Relaxed surfaces of MgCa2Te3 (P63/mmc)

Miller indices refer to the conventional cell with roughly a = 4.4 Å, c = 21.8 Å. A slab's termination, or an adsorbate's site, needn't be the most stable one. Unless it was free, the lattice is the bulk crystal's, which may come from another functional.

A (10-10) slab (12 Ca, 6 Mg and 18 Te atoms), relaxed in r2SCAN+rVV10 with the first 20 atoms held:
36
Lattice="4.3677 0 0 0 21.7878 0 0 0 30.15" pbc="T T F"
Te 0 1.631 12.553
Te 0 9.263 12.553
Ca 0 14.424 12.553
Ca 0 18.258 12.553
Ca 2.184 3.53 13.814
Ca 2.184 7.364 13.814
Te 2.184 12.525 13.814
Te 2.184 20.157 13.814
Mg 0 0 15.075
Te 0 5.447 15.075
Mg 0 10.894 15.075
Te 0 16.341 15.075
Te 2.184 1.631 16.336
Te 2.184 9.263 16.336
Ca 2.184 14.424 16.336
Ca 2.184 18.258 16.336
Ca 0 3.53 17.597
Ca 0 7.364 17.597
Te 0 12.525 17.597
Te 0 20.157 17.597
Te 0 16.341 7.621
Ca 2.184 14.499 8.819
Ca 2.184 18.183 8.819
Te 0 12.444 10.026
Te 0 20.238 10.026
Mg 2.184 11.06 11.418
Te 2.184 16.341 11.416
Mg 2.184 21.622 11.418
Mg 2.184 0.166 18.732
Te 2.184 5.447 18.734
Mg 2.184 10.728 18.732
Te 0 1.55 20.124
Te 0 9.344 20.124
Ca 2.184 3.605 21.331
Ca 2.184 7.289 21.331
Te 0 5.447 22.529

A (10-12) slab (12 Ca, 6 Mg and 18 Te atoms), relaxed in r2SCAN+rVV10:
36
Lattice="4.3677 0 0 0 23.0638 0 0 0 25.8609" pbc="T T F"
Te 2.184 16.461 7.506
Te 2.184 0.566 7.676
Ca 0 14.332 8.094
Te 2.184 12.075 8.683
Ca 0 2.042 9.176
Ca 0 17.827 9.172
Mg 0 10.318 9.598
Mg 2.184 22.068 9.825
Te 2.184 8.309 9.975
Ca 0 6.15 10.577
Te 2.184 3.876 10.895
Te 2.184 19.458 10.954
Te 0 15.303 11.126
Te 0 22.966 11.466
Ca 2.184 13.121 11.681
Te 0 11.01 12.376
Ca 2.184 16.692 12.808
Mg 2.184 9.051 12.93
Mg 0 20.582 12.93
Ca 2.184 1.41 13.053
Te 0 7.091 13.485
Ca 2.184 4.98 14.18
Te 0 18.198 14.395
Te 0 2.798 14.735
Te 2.184 21.707 14.907
Te 2.184 14.225 14.965
Ca 0 11.951 15.284
Te 2.184 9.792 15.886
Mg 2.184 19.097 16.036
Mg 0 7.784 16.263
Ca 0 0.274 16.689
Ca 0 16.059 16.685
Te 2.184 6.026 17.178
Ca 0 3.769 17.767
Te 2.184 17.535 18.185
Te 2.184 1.64 18.354

A (1 1 -2 12) slab (32 Ca, 16 Mg and 48 Te atoms), relaxed in r2SCAN+rVV10:
96
Lattice="7.565 0 0 0 34.0802 0 0 0 25.0771" pbc="T T F"
Te 2.71 1.014 7.431
Te 4.855 18.054 7.431
Te 0.312 6.985 7.469
Te 7.253 24.025 7.469
Ca 1.565 4 7.659
Te 2.55 12.752 7.697
Ca 6 21.041 7.659
Te 5.015 29.792 7.697
Ca 1.264 9.91 7.923
Ca 6.301 26.95 7.923
Mg 3.592 15.501 8.128
Mg 3.973 32.541 8.128
Te 3.988 5.171 8.955
Te 1.121 16.376 8.972
Te 3.577 22.211 8.955
Te 6.444 33.416 8.972
Ca 5.053 2.163 9.064
Ca 5.358 7.958 9.101
Ca 2.512 19.203 9.064
Ca 2.207 24.999 9.101
Te 6.309 10.996 9.163
Te 1.256 28.036 9.163
Mg 0.29 13.551 9.271
Mg 7.275 30.591 9.271
Ca 1.381 0.605 10.272
Te 0.078 3.504 10.319
Mg 3.752 12.029 10.268
Ca 6.184 17.645 10.272
Te 7.488 20.544 10.319
Mg 3.813 29.069 10.268
Ca 1.369 6.47 10.367
Te 5.096 14.685 10.355
Ca 6.196 23.51 10.367
Te 2.469 31.726 10.355
Te 2.701 9.287 10.542
Te 4.864 26.327 10.542
Mg 7.469 10.327 11.803
Ca 2.475 15.912 11.814
Mg 0.096 27.367 11.803
Ca 5.09 32.952 11.814
Te 3.857 1.786 11.894
Ca 5.077 4.726 11.851
Te 1.274 12.999 11.857
Te 3.708 18.826 11.894
Ca 2.488 21.766 11.851
Te 6.291 30.039 11.857
Te 6.393 7.575 11.98
Te 1.172 24.615 11.98
Te 4.954 11.392 13.097
Te 2.611 28.432 13.097
Te 0.075 0.14 13.183
Te 2.509 5.968 13.22
Ca 6.27 14.241 13.226
Te 7.49 17.181 13.183
Te 5.056 23.008 13.22
Ca 1.295 31.282 13.226
Ca 1.307 3.055 13.263
Mg 3.878 8.64 13.274
Ca 6.258 20.095 13.263
Mg 3.687 25.68 13.274
Te 1.081 9.68 14.535
Te 6.484 26.72 14.535
Te 6.251 4.281 14.722
Ca 2.413 12.497 14.71
Te 1.314 21.322 14.722
Ca 5.152 29.537 14.71
Ca 5.163 1.322 14.805
Mg 0.031 6.938 14.809
Te 3.705 15.463 14.758
Ca 2.402 18.362 14.805
Mg 7.534 23.978 14.809
Te 3.86 32.503 14.758
Mg 3.493 5.416 15.806
Mg 4.072 22.456 15.806
Te 5.038 7.971 15.914
Te 2.527 25.011 15.914
Ca 5.989 11.008 15.976
Ca 6.294 16.804 16.013
Ca 1.576 28.049 15.976
Ca 1.271 33.844 16.013
Te 2.662 2.591 16.105
Te 7.359 13.796 16.122
Te 4.903 19.631 16.105
Te 0.206 30.836 16.122
Mg 0.191 3.466 16.949
Mg 7.374 20.506 16.949
Ca 2.519 9.057 17.154
Ca 5.046 26.097 17.154
Te 1.233 6.215 17.38
Ca 2.217 14.966 17.418
Te 6.332 23.255 17.38
Ca 5.348 32.007 17.418
Te 6.492 0.913 17.646
Te 3.47 11.982 17.608
Te 1.073 17.953 17.646
Te 4.095 29.022 17.608

A (0001) slab (8 Ca, 4 Mg and 12 Te atoms), relaxed in r2SCAN+rVV10:
24
Lattice="4.3677 0 0 0 7.565 0 0 0 36.8078" pbc="T T F"
Mg 0 7.475 8.468
Te 2.184 1.408 9.018
Te 0 4.953 9.139
Ca 2.184 6.222 11.003
Ca 0 2.59 11.079
Te 0 0.015 12.92
Te 2.184 3.77 12.998
Ca 2.184 6.327 14.849
Ca 0 2.503 14.9
Te 2.184 1.252 16.786
Te 0 5.057 16.759
Mg 2.184 3.795 18.387
Mg 0 7.552 18.421
Te 0 2.531 20.021
Te 2.184 6.291 20.049
Ca 2.184 1.28 21.908
Ca 0 5.02 21.959
Te 0 0.012 23.809
Te 2.184 3.767 23.888
Ca 2.184 1.192 25.729
Ca 0 5.126 25.805
Te 2.184 6.395 27.669
Te 0 2.374 27.789
Mg 2.184 3.873 28.34

A (10-14) slab (16 Ca, 8 Mg and 24 Te atoms), relaxed in r2SCAN+rVV10:
48
Lattice="4.3677 0 0 0 26.5259 0 0 0 28.2724" pbc="T T F"
Te 0 14.806 7.481
Ca 0 12.117 8.776
Mg 2.184 15.203 9.166
Te 0 4.464 9.365
Te 0 9.059 9.384
Te 0 22.396 9.373
Te 0 0.426 9.511
Ca 2.184 6.712 9.531
Ca 2.184 24.576 9.561
Mg 2.184 2.396 9.804
Ca 0 19.578 10.513
Te 2.184 12.816 10.819
Te 0 16.506 11.21
Ca 2.184 9.8 11.614
Mg 0 0.294 12.458
Ca 0 4.614 12.53
Te 2.184 20.268 12.529
Ca 0 22.64 12.484
Te 2.184 2.376 12.647
Te 2.184 6.895 12.68
Mg 0 13.717 12.653
Te 2.184 24.837 12.696
Ca 2.184 17.235 13.401
Te 0 10.731 13.758
Te 2.184 14.273 14.514
Ca 0 7.77 14.871
Te 0 0.167 15.576
Mg 2.184 11.287 15.62
Te 0 18.11 15.592
Te 0 22.629 15.626
Te 0 4.737 15.743
Ca 2.184 20.391 15.742
Ca 2.184 2.364 15.789
Mg 2.184 24.71 15.814
Ca 0 15.205 16.658
Te 2.184 8.498 17.062
Te 0 12.188 17.453
Ca 2.184 5.426 17.759
Mg 0 22.609 18.469
Ca 0 0.429 18.711
Ca 0 18.293 18.741
Te 2.184 24.578 18.762
Te 2.184 2.608 18.9
Te 2.184 15.945 18.888
Te 2.184 20.54 18.908
Mg 0 9.801 19.107
Ca 2.184 12.888 19.497
Te 2.184 10.198 20.791

A (21-30) slab (32 Ca, 16 Mg and 48 Te atoms), relaxed in r2SCAN+rVV10 with the first 40 atoms held:
96
Lattice="11.5557 0 0 0 21.7878 0 0 0 27.8869" pbc="T T F"
Mg 10.73 0 11.799
Te 10.73 5.447 11.799
Mg 10.73 10.894 11.799
Te 10.73 16.341 11.799
Te 1.651 1.631 12.276
Te 1.651 9.263 12.276
Ca 1.651 14.424 12.276
Ca 1.651 18.258 12.276
Ca 4.127 3.53 12.752
Ca 4.127 7.364 12.752
Te 4.127 12.525 12.752
Te 4.127 20.157 12.752
Mg 6.603 0 13.229
Te 6.603 5.447 13.229
Mg 6.603 10.894 13.229
Te 6.603 16.341 13.229
Te 9.08 1.631 13.705
Te 9.08 9.263 13.705
Ca 9.08 14.424 13.705
Ca 9.08 18.258 13.705
Ca 0 3.53 14.182
Ca 0 7.364 14.182
Te 0 12.525 14.182
Te 0 20.157 14.182
Mg 2.476 0 14.658
Te 2.476 5.447 14.658
Mg 2.476 10.894 14.658
Te 2.476 16.341 14.658
Te 4.952 1.631 15.135
Te 4.952 9.263 15.135
Ca 4.952 14.424 15.135
Ca 4.952 18.258 15.135
Ca 7.429 3.53 15.611
Ca 7.429 7.364 15.611
Te 7.429 12.525 15.611
Te 7.429 20.157 15.611
Mg 9.905 0 16.088
Te 9.905 5.447 16.088
Mg 9.905 10.894 16.088
Te 9.905 16.341 16.088
Te 0.429 16.341 7.426
Ca 2.606 14.295 8.241
Ca 2.606 18.387 8.241
Te 5.094 12.37 8.409
Te 5.094 20.311 8.409
Te 7.648 16.341 8.802
Ca 10.109 14.537 9.309
Ca 10.109 18.144 9.309
Te 9.786 1.648 9.382
Te 9.786 9.246 9.382
Mg 7.341 0.085 9.451
Mg 7.341 10.809 9.451
Te 0.892 12.461 9.896
Te 0.892 20.221 9.896
Ca 0.734 3.435 10.063
Ca 0.734 7.458 10.063
Te 3.052 5.447 10.222
Mg 3.51 11.157 10.428
Te 3.453 16.341 10.396
Mg 3.51 21.525 10.428
Ca 5.974 14.452 10.666
Ca 5.974 18.23 10.666
Te 5.69 1.705 10.914
Te 5.69 9.189 10.914
Te 8.399 12.612 11.316
Te 8.399 20.07 11.316
Ca 8.245 3.399 11.387
Ca 8.245 7.495 11.387
Ca 0.834 14.293 16.5
Ca 0.834 18.388 16.5
Te 0.681 1.718 16.571
Te 0.681 9.176 16.571
Te 3.389 12.599 16.973
Te 3.389 20.083 16.973
Ca 3.105 3.558 17.221
Ca 3.105 7.336 17.221
Mg 5.569 0.263 17.459
Te 5.626 5.447 17.491
Mg 5.569 10.631 17.459
Te 6.028 16.341 17.665
Ca 8.346 14.329 17.824
Ca 8.346 18.352 17.824
Te 8.188 1.567 17.991
Te 8.188 9.327 17.991
Mg 1.739 10.979 18.436
Mg 1.739 21.703 18.436
Te 10.849 12.542 18.505
Te 10.849 20.14 18.505
Ca 10.526 3.644 18.577
Ca 10.526 7.25 18.577
Te 1.431 5.447 19.085
Te 3.985 1.476 19.478
Te 3.985 9.418 19.478
Ca 6.474 3.401 19.646
Ca 6.474 7.493 19.646
Te 8.651 5.447 20.461
